Relaxed structures from a DFT study of HCl adsorbed on bare Si(100), with buckled dimers (p(2×2))

They can include metastable forms and reference structures, such as a clean host or a free molecule. Learned potentials proposed many of the starting structures, and made any amorphous part.

A slab (ClH17Si56), relaxed in r2SCAN+rVV10 with the first 32 atoms held:
74
Lattice="10.8715 0 0 0 10.8715 0 0 0 26" pbc="T T F"
H 0.814 0.797 5.007
H 6.227 0.815 5
H 1.92 1.904 5.007
H 7.338 1.927 5
H 3.515 3.532 5.007
H 8.969 3.509 5
H 4.622 4.638 5.007
H 10.08 4.62 5
H 6.25 6.233 5.007
H 0.791 6.251 5
H 7.356 7.339 5.007
H 1.903 7.362 5
H 3.533 8.945 5
H 8.951 8.968 5.007
H 4.644 10.056 5
H 10.057 10.074 5.007
Si 0 0 5.929
Si 5.436 0 5.929
Si 2.718 2.718 5.929
Si 8.154 2.718 5.929
Si 0 5.436 5.929
Si 5.436 5.436 5.929
Si 2.718 8.154 5.929
Si 8.154 8.154 5.929
Si 4.077 1.359 7.287
Si 9.513 1.359 7.287
Si 1.359 4.077 7.287
Si 6.795 4.077 7.287
Si 4.077 6.795 7.287
Si 9.513 6.795 7.287
Si 1.359 9.513 7.287
Si 6.795 9.513 7.287
Si 8.146 0.014 8.641
Si 5.468 2.676 8.642
Si 10.83 2.763 8.642
Si 8.162 5.431 8.645
Si 0.044 8.116 8.641
Si 5.393 8.197 8.642
Si 2.734 10.857 8.643
Si 2.708 5.436 8.653
Si 1.359 1.391 9.897
Si 4.098 4.046 9.933
Si 6.768 6.813 9.91
Si 9.536 9.499 9.908
Si 6.81 1.341 10.079
Si 9.496 4.104 10.092
Si 1.378 6.78 10.087
Si 4.059 9.527 10.099
Si 0.021 0.016 11.214
Si 5.425 5.452 11.242
Si 8.155 8.162 11.234
Si 2.696 2.712 11.269
Si 8.12 2.745 11.476
Si 10.865 5.457 11.497
Si 2.737 8.127 11.501
Si 5.45 10.867 11.491
Si 9.578 1.333 12.698
Si 1.442 4.049 12.742
Si 1.222 9.489 12.726
Si 4.138 1.507 12.776
Si 6.633 4.083 12.767
Si 4.2 6.734 12.762
Si 9.501 6.946 12.759
Si 6.772 9.354 12.769
Si 2.169 0.582 13.504
Si 7.431 6.141 13.482
Si 8.836 10.139 13.484
Si 0.505 2.236 13.915
Si 3.279 4.908 13.945
Si 4.989 3.186 14.227
Si 5.849 7.697 14.191
Si 10.435 8.604 14.195
H 0.229 2.442 15.364
Cl 2.625 5.536 15.826

A slab (ClH17Si56), relaxed in r2SCAN+rVV10 with the first 32 atoms held:
74
Lattice="10.8715 0 0 0 10.8715 0 0 0 26" pbc="T T F"
H 0.814 0.797 5.007
H 6.227 0.815 5
H 1.92 1.904 5.007
H 7.338 1.927 5
H 3.515 3.532 5.007
H 8.969 3.509 5
H 4.622 4.638 5.007
H 10.08 4.62 5
H 6.25 6.233 5.007
H 0.791 6.251 5
H 7.356 7.339 5.007
H 1.903 7.362 5
H 3.533 8.945 5
H 8.951 8.968 5.007
H 4.644 10.056 5
H 10.057 10.074 5.007
Si 0 0 5.929
Si 5.436 0 5.929
Si 2.718 2.718 5.929
Si 8.154 2.718 5.929
Si 0 5.436 5.929
Si 5.436 5.436 5.929
Si 2.718 8.154 5.929
Si 8.154 8.154 5.929
Si 4.077 1.359 7.287
Si 9.513 1.359 7.287
Si 1.359 4.077 7.287
Si 6.795 4.077 7.287
Si 4.077 6.795 7.287
Si 9.513 6.795 7.287
Si 1.359 9.513 7.287
Si 6.795 9.513 7.287
Si 8.144 0.011 8.646
Si 5.483 2.674 8.645
Si 10.824 2.766 8.641
Si 2.708 5.446 8.646
Si 8.168 5.422 8.642
Si 0.044 8.107 8.645
Si 5.389 8.201 8.637
Si 2.725 10.865 8.643
Si 1.333 1.386 9.899
Si 4.099 4.056 9.906
Si 6.775 6.815 9.888
Si 9.534 9.492 9.906
Si 6.827 1.348 10.103
Si 9.493 4.097 10.105
Si 1.371 6.763 10.103
Si 4.056 9.534 10.092
Si 10.87 0.003 11.227
Si 2.716 2.721 11.227
Si 5.444 5.442 11.22
Si 8.148 8.146 11.22
Si 5.439 0.007 11.489
Si 8.17 2.721 11.527
Si 10.87 5.419 11.527
Si 2.711 8.151 11.49
Si 4.076 1.511 12.729
Si 4.212 6.79 12.735
Si 6.799 9.378 12.735
Si 1.208 9.514 12.729
Si 9.692 1.364 12.787
Si 1.355 3.898 12.787
Si 6.647 4.089 12.77
Si 9.501 6.942 12.77
Si 3.415 4.726 13.484
Si 7.444 6.146 13.542
Si 8.864 10.175 13.482
Si 2.092 0.626 13.576
Si 4.985 3.155 14.198
Si 5.836 7.754 14.188
Si 10.434 8.605 14.197
Si 0.479 2.239 14.282
H 4.364 9.228 15.262
Cl 3.485 10.108 15.771

A slab (ClH17Si56), relaxed in r2SCAN+rVV10 with the first 32 atoms held:
74
Lattice="10.8715 0 0 0 10.8715 0 0 0 26" pbc="T T F"
H 0.814 0.797 5.007
H 6.227 0.815 5
H 1.92 1.904 5.007
H 7.338 1.927 5
H 3.515 3.532 5.007
H 8.969 3.509 5
H 4.622 4.638 5.007
H 10.08 4.62 5
H 6.25 6.233 5.007
H 0.791 6.251 5
H 7.356 7.339 5.007
H 1.903 7.362 5
H 3.533 8.945 5
H 8.951 8.968 5.007
H 4.644 10.056 5
H 10.057 10.074 5.007
Si 0 0 5.929
Si 5.436 0 5.929
Si 2.718 2.718 5.929
Si 8.154 2.718 5.929
Si 0 5.436 5.929
Si 5.436 5.436 5.929
Si 2.718 8.154 5.929
Si 8.154 8.154 5.929
Si 4.077 1.359 7.287
Si 9.513 1.359 7.287
Si 1.359 4.077 7.287
Si 6.795 4.077 7.287
Si 4.077 6.795 7.287
Si 9.513 6.795 7.287
Si 1.359 9.513 7.287
Si 6.795 9.513 7.287
Si 8.14 0.014 8.643
Si 5.484 2.67 8.64
Si 10.825 2.762 8.646
Si 2.711 5.443 8.643
Si 8.164 5.425 8.646
Si 0.047 8.107 8.637
Si 5.393 8.201 8.646
Si 2.729 10.861 8.646
Si 1.339 1.38 9.906
Si 4.103 4.051 9.897
Si 6.775 6.815 9.906
Si 9.534 9.492 9.889
Si 6.815 1.339 10.105
Si 9.48 4.087 10.104
Si 1.38 6.774 10.091
Si 4.067 9.546 10.104
Si 2.723 2.716 11.225
Si 5.439 5.432 11.225
Si 8.16 8.161 11.221
Si 10.865 10.866 11.221
Si 5.439 0.018 11.529
Si 8.136 2.714 11.529
Si 10.867 5.43 11.489
Si 2.724 8.158 11.489
Si 1.363 3.924 12.721
Si 4.229 6.791 12.722
Si 9.509 6.932 12.739
Si 1.222 9.516 12.739
Si 9.66 1.343 12.771
Si 4.082 1.541 12.788
Si 6.612 4.072 12.788
Si 6.81 9.365 12.772
Si 2.022 0.71 13.481
Si 7.444 6.131 13.481
Si 8.873 10.152 13.543
Si 3.332 4.822 13.603
Si 0.453 2.281 14.192
Si 5.872 7.7 14.192
Si 10.479 8.546 14.203
Si 4.956 3.197 14.291
H 1.334 6.819 15.269
Cl 2.186 5.967 15.81

A slab (ClH17Si56), relaxed in r2SCAN+rVV10 with the first 32 atoms held:
74
Lattice="10.8715 0 0 0 10.8715 0 0 0 26" pbc="T T F"
H 0.814 0.797 5.007
H 6.227 0.815 5
H 1.92 1.904 5.007
H 7.338 1.927 5
H 3.515 3.532 5.007
H 8.969 3.509 5
H 4.622 4.638 5.007
H 10.08 4.62 5
H 6.25 6.233 5.007
H 0.791 6.251 5
H 7.356 7.339 5.007
H 1.903 7.362 5
H 3.533 8.945 5
H 8.951 8.968 5.007
H 4.644 10.056 5
H 10.057 10.074 5.007
Si 0 0 5.929
Si 5.436 0 5.929
Si 2.718 2.718 5.929
Si 8.154 2.718 5.929
Si 0 5.436 5.929
Si 5.436 5.436 5.929
Si 2.718 8.154 5.929
Si 8.154 8.154 5.929
Si 4.077 1.359 7.287
Si 9.513 1.359 7.287
Si 1.359 4.077 7.287
Si 6.795 4.077 7.287
Si 4.077 6.795 7.287
Si 9.513 6.795 7.287
Si 1.359 9.513 7.287
Si 6.795 9.513 7.287
Si 8.151 0.013 8.648
Si 5.47 2.678 8.646
Si 10.823 2.767 8.637
Si 2.705 5.439 8.648
Si 8.158 5.432 8.648
Si 0.041 8.12 8.646
Si 5.393 8.198 8.637
Si 2.737 10.852 8.637
Si 1.343 1.375 9.875
Si 4.1 4.062 9.928
Si 6.766 6.824 9.909
Si 9.528 9.49 9.928
Si 6.814 1.343 10.085
Si 9.491 4.098 10.094
Si 1.376 6.776 10.085
Si 4.063 9.527 10.094
Si 0.021 0.024 11.227
Si 2.695 2.698 11.227
Si 5.442 5.436 11.248
Si 8.154 8.148 11.248
Si 8.117 2.748 11.492
Si 10.842 5.473 11.492
Si 2.739 8.125 11.49
Si 5.465 10.85 11.49
Si 9.57 1.327 12.715
Si 4.124 1.495 12.735
Si 1.391 4.02 12.714
Si 1.223 9.465 12.735
Si 6.679 4.156 12.76
Si 4.255 6.819 12.789
Si 9.434 6.911 12.76
Si 6.772 9.335 12.789
Si 2.169 0.549 13.513
Si 3.47 4.755 13.479
Si 8.834 10.12 13.483
Si 0.506 2.212 13.932
Si 7.611 5.979 13.944
Si 5.023 3.167 14.163
Si 10.422 8.567 14.162
Si 5.894 7.696 14.277
H 0.263 2.455 15.38
Cl 8.289 5.301 15.804

A slab (ClH17Si56), relaxed in r2SCAN+rVV10 with the first 32 atoms held:
74
Lattice="10.8715 0 0 0 10.8715 0 0 0 26" pbc="T T F"
H 0.814 0.797 5.007
H 6.227 0.815 5
H 1.92 1.904 5.007
H 7.338 1.927 5
H 3.515 3.532 5.007
H 8.969 3.509 5
H 4.622 4.638 5.007
H 10.08 4.62 5
H 6.25 6.233 5.007
H 0.791 6.251 5
H 7.356 7.339 5.007
H 1.903 7.362 5
H 3.533 8.945 5
H 8.951 8.968 5.007
H 4.644 10.056 5
H 10.057 10.074 5.007
Si 0 0 5.929
Si 5.436 0 5.929
Si 2.718 2.718 5.929
Si 8.154 2.718 5.929
Si 0 5.436 5.929
Si 5.436 5.436 5.929
Si 2.718 8.154 5.929
Si 8.154 8.154 5.929
Si 4.077 1.359 7.287
Si 9.513 1.359 7.287
Si 1.359 4.077 7.287
Si 6.795 4.077 7.287
Si 4.077 6.795 7.287
Si 9.513 6.795 7.287
Si 1.359 9.513 7.287
Si 6.795 9.513 7.287
Si 8.144 0.009 8.646
Si 5.474 2.676 8.646
Si 10.829 2.761 8.638
Si 2.709 5.446 8.646
Si 8.162 5.428 8.646
Si 0.043 8.116 8.646
Si 5.391 8.199 8.642
Si 2.737 10.853 8.641
Si 1.344 1.375 9.884
Si 4.091 4.055 9.916
Si 6.771 6.819 9.905
Si 9.535 9.499 9.916
Si 6.808 1.333 10.094
Si 9.495 4.095 10.095
Si 1.385 6.782 10.094
Si 4.063 9.527 10.106
Si 2.729 2.684 11.22
Si 5.438 5.436 11.238
Si 8.154 8.152 11.238
Si 0.035 10.861 11.22
Si 5.44 -0.001 11.515
Si 8.144 2.72 11.492
Si 10.87 5.446 11.492
Si 2.719 8.15 11.515
Si 9.616 1.31 12.718
Si 1.409 3.974 12.718
Si 4.042 1.48 12.751
Si 6.65 4.073 12.766
Si 4.236 6.802 12.777
Si 9.517 6.94 12.766
Si 6.788 9.354 12.777
Si 1.238 9.548 12.751
Si 3.478 4.723 13.494
Si 7.46 6.13 13.503
Si 8.867 10.112 13.494
Si 2.259 0.46 13.91
Si 0.555 2.163 13.963
Si 5.003 3.122 14.193
Si 5.888 7.702 14.234
Si 10.468 8.586 14.193
H 0.174 2.544 15.352
Cl 2.786 10.803 15.85
